Relaxed crystal structures

GdMo5O8 (P21/c), relaxed in r2SCAN+U:
{"group": "P2_1/c", "cell": {"a": 8.182, "b": 8.972, "c": 10.298, "beta": 109.91}, "sites": [["Gd", "4e", 0.204, 0.0171, 0.4631], ["Mo", "4e", 0.1175, 0.6386, 0.4842], ["Mo", "4e", 0.1077, 0.1256, 0.8147], ["Mo", "4e", 0.2961, 0.6368, 0.2802], ["Mo", "4e", 0.3014, 0.1199, 0.1252], ["Mo", "4e", 0.5073, 0.6397, 0.5813], ["O", "4e", 0.095, 0.5043, 0.1415], ["O", "4e", 0.1178, 0.7166, 0.8286], ["O", "4e", 0.0978, 0.2545, 0.4863], ["O", "4e", 0.0858, 0.0006, 0.1444], ["O", "4e", 0.3122, 0.7127, 0.0934], ["O", "4e", 0.2934, 0.2116, 0.3114], ["O", "4e", 0.4842, 0.0044, 0.7577], ["O", "4e", 0.5131, 0.741, 0.9067]]}

Mo32O47 (C2), relaxed in r2SCAN+U:
{"group": "C2", "cell": {"a": 18.301, "b": 10.579, "c": 11.608, "beta": 121.53}, "sites": [["Mo", "4c", 0.0472, 0.0068, 0.1372], ["Mo", "4c", 0.0477, 0.4991, 0.143], ["Mo", "4c", 0.2976, 0.2495, 0.1429], ["Mo", "4c", 0.2985, 0.7503, 0.1431], ["Mo", "4c", 0.0476, 0.0007, 0.6438], ["Mo", "4c", 0.0475, 0.4973, 0.6443], ["Mo", "4c", 0.2992, 0.2514, 0.6447], ["Mo", "4c", 0.2969, 0.7503, 0.642], ["Mo", "4c", 0.202, 0.0002, 0.1063], ["Mo", "4c", 0.202, 0.4994, 0.1069], ["Mo", "4c", 0.452, 0.2498, 0.1066], ["Mo", "4c", 0.4549, 0.7429, 0.0985], ["Mo", "4c", 0.2023, 0.0005, 0.6073], ["Mo", "4c", 0.202, 0.5, 0.6069], ["Mo", "4c", 0.4528, 0.2508, 0.6075], ["Mo", "4c", 0.4519, 0.7491, 0.6083], ["O", "4c", 0.0774, 0.9222, -0.0016], ["O", "4c", 0.0773, 0.4198, 0.0007], ["O", "4c", 0.327, 0.1722, -0.001], ["O", "4c", 0.3285, 0.673, 0.0001], ["O", "4c", 0.0773, 0.9233, 0.5003], ["O", "4c", 0.0777, 0.4208, 0.5003], ["O", "4c", 0.3283, 0.1729, 0.5005], ["O", "4c", 0.3262, 0.6733, 0.4979], ["O", "4c", 0.173, 0.0786, 0.2503], ["O", "4c", 0.1721, 0.5778, 0.2502], ["O", "4c", 0.4219, 0.3277, 0.2499], ["O", "4c", 0.4245, 0.825, 0.2445], ["O", "4c", 0.1726, 0.0774, 0.751], ["O", "4c", 0.1721, 0.5765, 0.7507], ["O", "4c", 0.4243, 0.3316, 0.7527], ["O", "4c", 0.4222, 0.8255, 0.7519], ["O", "2a", 0, 0.6543, 0], ["O", "2b", 0, 0.1556, 0.5], ["O", "2b", 0, 0.6522, 0.5], ["O", "4c", 0.25, 0.4049, 0.0003], ["O", "4c", 0.2504, 0.4056, 0.5006], ["O", "4c", 0.0007, 0.0949, 0.2481], ["O", "4c", 0.0002, 0.5948, 0.2505], ["O", "4c", 0.2503, 0.3448, 0.2502], ["O", "4c", 0.2498, 0.8454, 0.2494]]}

Mo17O24 (R-3), relaxed in r2SCAN+U:
{"group": "R-3", "cell": {"a": 10.525, "c": 15.299}, "sites": [["Mo", "3a", 0, 0, 0], ["Mo", "6c", 0, 0, 0.1673], ["Mo", "6c", 0, 0, 0.3497], ["Mo", "18f", 0.4998, 0.0011, 0.1539], ["Mo", "18f", 0.501, -0.0014, 0.3429], ["O", "18f", 0.8414, -0.0027, 0.2564], ["O", "18f", 0.3456, 0, 0.2497], ["O", "18f", 0.8451, 0.5056, 0.2459], ["O", "18f", 0.3469, 0.4999, 0.2476]]}

Mo2O3 (Pbcn), relaxed in HSE06:
{"group": "Pbcn", "cell": {"a": 7.748, "b": 5.185, "c": 5.254}, "sites": [["Mo", "8d", 0.0808, 0.7157, 0.0375], ["O", "8d", 0.8213, 0.6333, 0.095], ["O", "4c", 0, 0.0486, 0.25]]}

Mo2O3 (Pbcn), relaxed in r2SCAN+U:
{"group": "Pbcn", "cell": {"a": 23.238, "b": 5.35, "c": 5.744}, "sites": [["Mo", "8d", 0.0328, 0.7501, 0.0428], ["Mo", "8d", 0.135, 0.2495, 0.8763], ["Mo", "8d", 0.2015, 0.2515, 0.4546], ["O", "4c", 0, 0.0578, 0.25], ["O", "8d", 0.0512, 0.5959, 0.3825], ["O", "8d", 0.1665, 0.5569, 0.6671], ["O", "8d", 0.1175, 0.0969, 0.5393], ["O", "8d", 0.2199, 0.1052, 0.8094]]}
